Relaxed surfaces of Sr3Al2O6 (I4/mmm)

Miller indices refer to the conventional cell with roughly a = 3.8 Å, c = 20.4 Å. A slab's termination, or an adsorbate's site, needn't be the most stable one. Unless it was free, the lattice is the bulk crystal's, which may come from another functional.

A (100) slab (12 Al, 36 O and 18 Sr atoms), relaxed in r2SCAN:
66
Lattice="3.7444 0 0 0 20.1616 0 0 0 24.761" pbc="T T F"
O 0 1.957 7.465
O 0 18.205 7.465
Sr 1.872 10.081 7.718
Al 1.872 2.38 7.753
O 0 8.337 7.771
O 0 11.824 7.771
Al 1.872 17.782 7.753
O 1.872 4.12 7.916
Sr 1.872 6.502 7.85
Sr 1.872 13.659 7.85
O 1.872 16.041 7.916
Sr 0 0 9.226
O 1.872 1.743 9.462
O 1.872 18.419 9.462
Sr 0 3.802 9.562
O 0 6.272 9.637
Al 0 8.069 9.65
O 1.872 8.439 9.639
O 1.872 11.723 9.639
Al 0 12.092 9.65
O 0 13.89 9.637
Sr 0 16.36 9.562
O 0 1.719 11.318
Al 1.872 2.087 11.34
Al 1.872 18.074 11.34
O 0 18.442 11.318
O 1.872 3.892 11.427
O 1.872 16.269 11.427
Sr 1.872 6.435 11.52
O 0 8.375 11.535
O 0 11.786 11.535
Sr 1.872 13.726 11.52
Sr 1.872 10.081 11.59
Sr 0 0 13.171
O 1.872 1.705 13.226
Sr 0 3.646 13.241
Sr 0 16.516 13.241
O 1.872 18.456 13.226
O 0 6.189 13.334
O 0 13.973 13.334
Al 0 7.993 13.421
O 1.872 8.361 13.443
O 1.872 11.8 13.443
Al 0 12.168 13.421
O 0 1.642 15.122
Al 1.872 2.012 15.111
O 1.872 3.809 15.124
O 1.872 16.353 15.124
Al 1.872 18.15 15.111
O 0 18.52 15.122
Sr 1.872 6.279 15.199
Sr 1.872 13.882 15.199
O 0 8.338 15.299
O 0 11.824 15.299
Sr 1.872 10.081 15.535
O 0 5.961 16.845
O 0 14.201 16.845
Sr 0 3.579 16.911
Sr 0 16.583 16.911
Sr 0 0 17.043
O 1.872 1.743 16.99
Al 0 7.701 17.008
Al 0 12.46 17.008
O 1.872 18.418 16.99
O 1.872 8.124 17.296
O 1.872 12.037 17.296

A (100) slab (18 Al, 54 O and 27 Sr atoms), relaxed in r2SCAN with the first 33 atoms held:
99
Lattice="3.7444 0 0 0 20.1616 0 0 0 30.3776" pbc="T T F"
Sr 0 0 13.317
O 1.872 1.728 13.317
Sr 0 3.678 13.317
O 0 6.187 13.317
Al 0 7.977 13.317
O 1.872 8.353 13.317
O 1.872 11.809 13.317
Al 0 12.184 13.317
O 0 13.974 13.317
Sr 0 16.483 13.317
O 1.872 18.434 13.317
O 0 1.728 15.189
Al 1.872 2.103 15.189
O 1.872 3.893 15.189
Sr 1.872 6.402 15.189
O 0 8.353 15.189
Sr 1.872 10.081 15.189
O 0 11.809 15.189
Sr 1.872 13.759 15.189
O 1.872 16.268 15.189
Al 1.872 18.058 15.189
O 0 18.434 15.189
Sr 0 0 17.061
O 1.872 1.728 17.061
Sr 0 3.678 17.061
O 0 6.187 17.061
Al 0 7.977 17.061
O 1.872 8.353 17.061
O 1.872 11.809 17.061
Al 0 12.184 17.061
O 0 13.974 17.061
Sr 0 16.483 17.061
O 1.872 18.434 17.061
O 0 1.919 7.535
O 0 18.242 7.535
Sr 1.872 10.081 7.642
O 0 8.319 7.698
O 0 11.843 7.698
Al 1.872 2.34 7.813
Sr 1.872 6.454 7.801
Sr 1.872 13.707 7.801
Al 1.872 17.821 7.813
O 1.872 4.084 7.944
O 1.872 16.078 7.944
Sr 0 0 9.336
O 1.872 1.741 9.537
O 1.872 18.42 9.537
Sr 0 3.765 9.603
O 0 6.253 9.586
Al 0 8.05 9.569
O 1.872 8.427 9.559
O 1.872 11.735 9.559
Al 0 12.112 9.569
O 0 13.909 9.586
Sr 0 16.397 9.603
O 0 1.709 11.405
Al 1.872 2.085 11.43
Al 1.872 18.076 11.43
O 0 18.453 11.405
O 1.872 3.894 11.472
Sr 1.872 6.406 11.459
O 0 8.363 11.45
Sr 1.872 10.081 11.465
O 0 11.798 11.45
Sr 1.872 13.756 11.459
O 1.872 16.268 11.472
Al 1.872 2.085 18.947
O 1.872 3.894 18.906
Sr 1.872 6.406 18.919
O 0 8.363 18.927
Sr 1.872 10.081 18.913
O 0 11.798 18.927
Sr 1.872 13.756 18.919
O 1.872 16.268 18.906
Al 1.872 18.076 18.947
O 0 1.709 18.972
O 0 18.453 18.972
O 1.872 1.741 20.841
Sr 0 3.765 20.775
O 0 6.253 20.792
Al 0 8.05 20.808
O 1.872 8.427 20.819
O 1.872 11.735 20.819
Al 0 12.112 20.808
O 0 13.909 20.792
Sr 0 16.397 20.775
O 1.872 18.42 20.841
Sr 0 0 21.042
O 1.872 4.084 22.433
O 1.872 16.078 22.433
Al 1.872 2.34 22.565
Sr 1.872 6.454 22.577
Sr 1.872 13.707 22.577
Al 1.872 17.821 22.565
O 0 8.319 22.68
Sr 1.872 10.081 22.736
O 0 11.843 22.68
O 0 1.919 22.843
O 0 18.242 22.843
